Relaxed structures: Ti5Ru6As

The outermost plane of Ti on both faces of a (001) film of Ti5Ru6As was replaced by V, Mn or Hf. The film has 24 atoms in its cell. They relaxed, at the in-plane lattice that an earlier step gave it.

A (001) film of Ti5Ru6As, about 13 Å thick (on the ordered crystal's own axes), relaxed in PBEsol:
24
Lattice="6.0612 0 0 0 4.286 0 0 0 23.7684" pbc="T T F"
Ti 3.031 0 6.425
Ti 0 0 6.54
Ru 1.525 2.143 6.678
Ru 4.536 2.143 6.678
Ti 3.031 2.143 8.623
Ru 1.524 0 8.676
Ru 4.537 0 8.676
As 0 2.143 8.665
Ti 0 0 10.779
Ti 3.031 0 10.822
Ru 1.508 2.143 10.816
Ru 4.553 2.143 10.816
Ti 0 2.143 12.946
Ru 1.523 0 12.953
Ru 4.538 0 12.953
Ti 3.031 2.143 12.99
Ti 0 0 15.146
As 3.031 0 15.104
Ru 1.507 2.143 15.092
Ru 4.555 2.143 15.092
Ru 1.506 0 17.09
Ru 4.555 0 17.09
Ti 3.031 2.143 17.229
Ti 0 2.143 17.344

A (001) film of Ti5Ru6As, about 13 Å thick (on the ordered crystal's own axes), relaxed in r2SCAN:
24
Lattice="6.0612 0 0 0 4.286 0 0 0 23.7684" pbc="T T F"
Ti 3.031 0 6.347
Ti 0 0 6.473
Ru 1.528 2.143 6.624
Ru 4.533 2.143 6.624
Ru 1.522 0 8.65
Ru 4.539 0 8.65
As 0 2.143 8.623
Ti 3.031 2.143 8.583
Ti 0 0 10.763
Ti 3.031 0 10.809
Ru 1.51 2.143 10.809
Ru 4.551 2.143 10.809
Ru 1.52 0 12.959
Ru 4.541 0 12.959
Ti 0 2.143 12.959
Ti 3.031 2.143 13.005
As 3.031 0 15.146
Ru 1.508 2.143 15.118
Ru 4.553 2.143 15.118
Ti 0 0 15.185
Ru 1.503 0 17.145
Ru 4.558 0 17.145
Ti 3.031 2.143 17.295
Ti 0 2.143 17.421

A (001) film of Ti5Ru6As, about 13 Å thick (on the ordered crystal's own axes), with V for the outermost Ti, spin-polarized, relaxed in PBEsol:
24
Lattice="6.0612 0 0 0 4.286 0 0 0 23.9176" pbc="T T F"
V 0 0 6.627
V 3.031 0 6.619
Ru 1.507 2.143 6.778
Ru 4.554 2.143 6.778
Ru 1.509 0 8.712
Ru 4.552 0 8.712
Ti 3.031 2.143 8.699
As 0 2.143 8.759
Ti 0 0 10.859
Ti 3.031 0 10.895
Ru 1.51 2.143 10.887
Ru 4.552 2.143 10.887
Ru 1.521 0 13.03
Ru 4.54 0 13.03
Ti 0 2.143 13.022
Ti 3.031 2.143 13.059
Ti 0 0 15.218
As 3.031 0 15.158
Ru 1.521 2.143 15.206
Ru 4.54 2.143 15.206
Ru 1.523 0 17.14
Ru 4.538 0 17.14
V 0 2.143 17.298
V 3.031 2.143 17.291

A (001) film of Ti5Ru6As, about 13 Å thick (on the ordered crystal's own axes), with V for the outermost Ti, spin-polarized, relaxed in r2SCAN (doubtful):
24
Lattice="6.0612 0 0 0 4.286 0 0 0 23.9176" pbc="T T F"
V 3.031 0 6.529
V 0 0 6.568
Ru 1.52 2.143 6.706
Ru 4.541 2.143 6.706
Ru 1.508 0 8.708
Ru 4.553 0 8.708
As 0 2.143 8.709
Ti 3.031 2.143 8.65
Ti 0 0 10.841
Ti 3.031 0 10.881
Ru 1.512 2.143 10.883
Ru 4.549 2.143 10.883
Ru 1.518 0 13.035
Ru 4.543 0 13.035
Ti 0 2.143 13.036
Ti 3.031 2.143 13.077
As 3.031 0 15.208
Ru 1.522 2.143 15.21
Ru 4.539 2.143 15.21
Ti 0 0 15.267
Ru 1.511 0 17.211
Ru 4.55 0 17.211
V 3.031 2.143 17.35
V 0 2.143 17.388

A (001) film of Ti5Ru6As, about 13 Å thick (on the ordered crystal's own axes), with Mn for the outermost Ti, spin-polarized, relaxed in PBEsol:
24
Lattice="6.0612 0 0 0 4.286 0 0 0 23.9176" pbc="T T F"
Mn 0 0 6.59
Mn 3.031 0 6.588
Ru 1.468 2.143 6.824
Ru 4.593 2.143 6.824
Ti 3.031 2.143 8.663
Ru 1.507 0 8.794
Ru 4.555 0 8.794
As 0 2.143 8.811
Ti 0 0 10.841
Ti 3.031 0 10.87
Ru 1.514 2.143 10.897
Ru 4.547 2.143 10.897
Ru 1.517 0 13.021
Ru 4.545 0 13.021
Ti 0 2.143 13.048
Ti 3.031 2.143 13.076
As 3.031 0 15.107
Ru 1.524 2.143 15.124
Ru 4.537 2.143 15.124
Ti 0 0 15.255
Ru 1.563 0 17.093
Ru 4.499 0 17.093
Mn 0 2.143 17.329
Mn 3.031 2.143 17.328

A (001) film of Ti5Ru6As, about 13 Å thick (on the ordered crystal's own axes), with Mn for the outermost Ti, spin-polarized, relaxed in r2SCAN:
24
Lattice="6.0612 0 0 0 4.286 0 0 0 23.9176" pbc="T T F"
Mn 0 0 6.47
Mn 3.031 0 6.482
Ru 1.478 2.143 6.763
Ru 4.583 2.143 6.763
Ti 3.031 2.143 8.626
Ru 1.504 0 8.775
Ru 4.557 0 8.775
As 0 2.143 8.769
Ti 0 0 10.83
Ti 3.031 0 10.854
Ru 1.513 2.143 10.886
Ru 4.548 2.143 10.886
Ru 1.517 0 13.032
Ru 4.544 0 13.032
Ti 0 2.143 13.064
Ti 3.031 2.143 13.088
As 3.031 0 15.148
Ru 1.526 2.143 15.142
Ru 4.535 2.143 15.142
Ti 0 0 15.292
Ru 1.552 0 17.154
Ru 4.509 0 17.154
Mn 0 2.143 17.436
Mn 3.031 2.143 17.447

A (001) film of Ti5Ru6As, about 13 Å thick (on the ordered crystal's own axes), with Hf for the outermost Ti, relaxed in PBEsol:
24
Lattice="6.0612 0 0 0 4.286 0 0 0 23.9176" pbc="T T F"
Hf 3.031 0 6.286
Hf 0 0 6.432
Ru 1.53 2.143 6.721
Ru 4.531 2.143 6.721
As 0 2.143 8.736
Ti 3.031 2.143 8.691
Ru 1.521 0 8.773
Ru 4.54 0 8.773
Ti 0 0 10.854
Ti 3.031 0 10.889
Ru 1.513 2.143 10.896
Ru 4.548 2.143 10.896
Ru 1.517 0 13.021
Ru 4.544 0 13.021
Ti 0 2.143 13.028
Ti 3.031 2.143 13.063
Ru 1.51 2.143 15.145
Ru 4.552 2.143 15.145
Ti 0 0 15.226
As 3.031 0 15.182
Ru 1.5 0 17.196
Ru 4.561 0 17.196
Hf 3.031 2.143 17.485
Hf 0 2.143 17.632

A (001) film of Ti5Ru6As, about 13 Å thick (on the ordered crystal's own axes), with Hf for the outermost Ti, relaxed in r2SCAN:
24
Lattice="6.0612 0 0 0 4.286 0 0 0 23.9176" pbc="T T F"
Hf 3.031 0 6.21
Hf 0 0 6.374
Ru 1.533 2.143 6.664
Ru 4.528 2.143 6.664
Ru 1.52 0 8.745
Ru 4.541 0 8.745
As 0 2.143 8.693
Ti 3.031 2.143 8.654
Ti 0 0 10.84
Ti 3.031 0 10.878
Ru 1.514 2.143 10.887
Ru 4.547 2.143 10.887
Ru 1.516 0 13.03
Ru 4.545 0 13.03
Ti 0 2.143 13.039
Ti 3.031 2.143 13.077
As 3.031 0 15.225
Ru 1.51 2.143 15.172
Ru 4.551 2.143 15.172
Ti 0 0 15.264
Ru 1.497 0 17.254
Ru 4.564 0 17.254
Hf 3.031 2.143 17.544
Hf 0 2.143 17.708
